Relaxed structures from a DFT study of F on O's site in TiO2 (P42/mnm)

They can include metastable forms, forms that only their symmetry keeps from distorting, and reference structures, such as a clean host or a free molecule. Many lattices were held, and may come from another functional. Learned potentials proposed many of the starting structures, and made any amorphous part.

A supercell with the defect (1 F, 95 O and 48 Ti atoms, net moment 1 μB), relaxed in HSE06:
144
Lattice="0 9.1924 8.8595 9.1924 0 -8.8595 0 9.1924 -8.8595" pbc="T T T"
O 7.788 7.79 -14.777
Ti 6.948 6.952 -13.289
O 8.278 10.075 -13.303
Ti 6.877 11.408 -13.295
O 7.779 7.78 -11.816
Ti 4.571 9.185 -11.817
O 6.003 10.595 -11.813
O 7.792 12.382 -11.813
Ti 9.151 13.777 -11.818
Ti 6.825 6.821 -10.367
O 8.29 5.49 -10.336
O 5.488 8.291 -10.336
O 3.706 10.087 -10.336
O 8.311 10.086 -10.327
Ti 6.89 11.541 -10.336
O 5.496 12.895 -10.337
O 8.298 14.686 -10.338
O 7.786 3.191 -8.865
O 5.998 5.999 -8.859
O 3.19 7.788 -8.866
O 7.774 7.774 -8.86
Ti 9.058 9.057 -8.85
Ti 4.633 9.205 -8.863
O 6.006 10.591 -8.864
O 7.789 12.382 -8.863
Ti 4.575 13.768 -8.827
Ti 9.159 18.355 -8.83
O 8.297 0.891 -7.389
Ti 6.894 2.351 -7.381
O 5.507 3.712 -7.374
O 3.71 5.506 -7.374
O 8.291 5.492 -7.386
Ti 2.343 6.875 -7.382
Ti 6.865 6.856 -7.358
O 0.887 8.298 -7.389
O 5.49 8.291 -7.386
O 3.708 10.086 -7.386
O 8.302 10.085 -7.391
Ti 6.915 11.494 -7.393
O 5.496 12.898 -7.397
O 8.302 14.681 -7.384
Ti 6.889 16.083 -7.375
Ti 2.312 11.504 -7.318
O 5.994 1.412 -5.91
O 3.209 3.211 -5.884
O 7.792 3.19 -5.91
Ti 4.656 4.647 -5.858
Ti 9.185 4.569 -5.907
O 1.412 5.995 -5.911
O 6.004 6.005 -5.901
O 3.19 7.793 -5.91
O 7.782 7.783 -5.912
Ti 0.027 9.212 -5.915
Ti 4.561 9.177 -5.911
O 1.398 10.592 -5.932
O 6.004 10.599 -5.911
O 3.198 12.392 -5.937
O 7.797 12.382 -5.918
Ti 4.631 13.815 -5.881
Ti 9.148 13.765 -5.913
O 6.004 15.198 -5.923
O 3.699 0.894 -4.424
O 0.893 3.7 -4.424
O 5.495 3.714 -4.428
O 3.714 5.496 -4.428
O 8.298 5.496 -4.429
Ti 2.218 6.882 -4.436
Ti 6.965 6.971 -4.426
O 0.882 8.28 -4.444
O 5.495 8.3 -4.429
O 3.706 10.082 -4.437
O 8.302 10.09 -4.433
Ti 6.85 11.443 -4.434
Ti 2.302 11.493 -4.384
O 0.888 12.899 -4.436
O 5.508 12.908 -4.449
O 3.715 14.702 -4.448
O 8.301 14.684 -4.438
O 5.49 17.494 -4.437
Ti 2.302 2.304 -4.319
O 3.196 3.198 -2.955
Ti 0.005 4.585 -2.958
Ti 4.608 4.621 -2.951
O 1.401 6.004 -2.955
O 3.188 7.794 -2.955
O 7.795 7.797 -2.954
Ti 4.594 9.169 -2.957
O 1.368 10.562 -3.044
O 5.998 10.602 -2.963
O 3.237 12.43 -3.042
O 7.787 12.388 -2.953
O 1.408 15.193 -2.962
O 6.002 15.196 -2.968
O 3.193 16.982 -2.953
O 6.004 6.006 -2.948
Ti 0.014 9.217 -2.913
Ti 9.178 9.193 -2.94
Ti 4.583 13.792 -2.944
O 0.894 3.709 -1.477
O 3.702 5.5 -1.478
Ti 2.353 6.914 -1.478
Ti 6.852 6.855 -1.464
O 0.894 8.313 -1.468
O 5.493 8.301 -1.479
O 3.703 10.082 -1.479
O 8.294 10.089 -1.486
Ti 2.324 11.519 -1.546
Ti 6.939 11.525 -1.484
O 0.887 12.896 -1.477
O 5.485 12.896 -1.48
O 3.701 14.677 -1.479
Ti 2.304 16.131 -1.481
O 0.893 17.487 -1.485
Ti 2.279 2.275 -1.394
O 1.402 1.404 -0.012
O 3.196 3.198 -0.006
Ti 0.038 4.648 -0.005
O 1.398 6.008 -0.004
O 6 6.002 -0.005
O 3.188 7.79 -0.004
O 7.786 7.789 -0.005
Ti 4.636 9.263 -0.008
F 1.381 10.574 0.05
O 5.996 10.603 -0.002
Ti 4.553 13.747 0.003
Ti 0.051 13.81 -0.009
O 1.408 15.189 -0.002
O 3.208 12.401 0.071
O 0.893 3.71 1.473
O 3.705 5.499 1.462
Ti 2.321 6.92 1.471
O 0.893 8.304 1.468
O 5.487 8.304 1.476
O 3.695 10.099 1.474
O 0.904 12.888 1.472
Ti 2.398 11.592 1.593
O 1.405 6.004 2.949
O 3.189 7.798 2.942
Ti 4.578 9.16 2.946
Ti 0.076 9.26 2.954
O 1.413 10.607 2.957
Ti 2.245 6.853 4.429
O 0.896 8.303 4.425
O 1.402 10.596 5.914
